Relaxed structures from a DFT study of gaseous Co(CO)2(NO)(NH3); name: amminedicarbonyl(nitrosyl)cobalt

They can include metastable forms and fragments. An ion may have rearranged or come apart. Learned potentials proposed many of the starting structures.

The neutral form of Co(CO)2(NO)(NH3) (2 C, 1 Co, 3 H, 2 N and 3 O atoms, singlet), relaxed in ωB97X-D3(BJ):
11
pbc="F F F"
Co -0.291 -0.135 0.435
C -1.684 -0.807 -0.548
O -2.586 -1.244 -1.087
C 0.702 -1.635 0.781
O 1.273 -2.58 1.059
N -0.636 0.94 1.726
O -0.907 1.624 2.643
N 0.881 0.822 -1.067
H 0.387 1.634 -1.42
H 1.752 1.148 -0.662
H 1.111 0.233 -1.859

The cation of Co(CO)2(NO)(NH3) (2 C, 1 Co, 3 H, 2 N and 3 O atoms, charge +1, doublet), relaxed in ωB97X-D3(BJ):
11
pbc="F F F"
Co -0.153 0.096 0.344
C -1.575 -0.982 -0.41
O -2.404 -1.622 -0.811
C 1.029 -1.362 0.926
O 1.699 -2.209 1.225
N -0.697 0.725 1.965
O -1.347 0.71 2.896
N 0.739 1.029 -1.303
H 0.105 1.672 -1.774
H 1.558 1.577 -1.046
H 1.046 0.367 -2.011

The anion of Co(CO)2(NO)(NH3) (2 C, 1 Co, 3 H, 2 N and 3 O atoms, charge -1, doublet), relaxed in ωB97X-D3(BJ):
11
pbc="F F F"
Co -0.296 -0.313 0.292
C -1.797 -0.845 -0.449
O -2.82 -1.239 -0.845
C 0.389 -1.882 0.682
O 0.76 -2.937 1.009
N -0.22 1.106 1.449
O -0.582 1.521 2.531
N 1.004 0.975 -1.058
H 0.562 1.245 -1.926
H 1.077 1.775 -0.44
H 1.921 0.594 -1.247

The neutral form of Co(CO)2(NH3) (2 C, 1 Co, 3 H, 1 N and 2 O atoms, doublet), relaxed in ωB97X-D3(BJ):
9
pbc="F F F"
Co 0.438 0.07 -0.351
C 1.752 -1.125 -0.165
O 2.639 -1.853 -0.11
C 0.416 1.406 -1.533
O 0.485 2.238 -2.322
N -1.219 -0.144 0.945
H -0.92 -0.133 1.914
H -1.674 -1.039 0.794
H -1.918 0.58 0.829

The cation of Co(CO)2(NH3) (2 C, 1 Co, 3 H, 1 N and 2 O atoms, charge +1, triplet), relaxed in ωB97X-D3(BJ):
9
pbc="F F F"
Co 0.38 -0.174 -0.046
C 2.092 -1.052 -0.141
O 3.092 -1.555 -0.208
C 0.522 1.039 -1.567
O 0.608 1.735 -2.443
N -1.417 -0.021 0.958
H -1.483 -0.662 1.747
H -2.217 -0.222 0.362
H -1.576 0.911 1.337

The anion of Co(CO)2(NH3) (2 C, 1 Co, 3 H, 1 N and 2 O atoms, charge -1, singlet), relaxed in ωB97X-D3(BJ):
9
pbc="F F F"
Co 0.023 -0.391 0.202
C 0.83 -1.713 -0.488
O 1.399 -2.706 -0.777
C -0.232 -0.576 1.868
O -0.305 -0.883 3.005
N -0.43 1.343 -0.844
H -0.553 1.219 -1.84
H -1.186 1.892 -0.458
H 0.454 1.814 -0.669
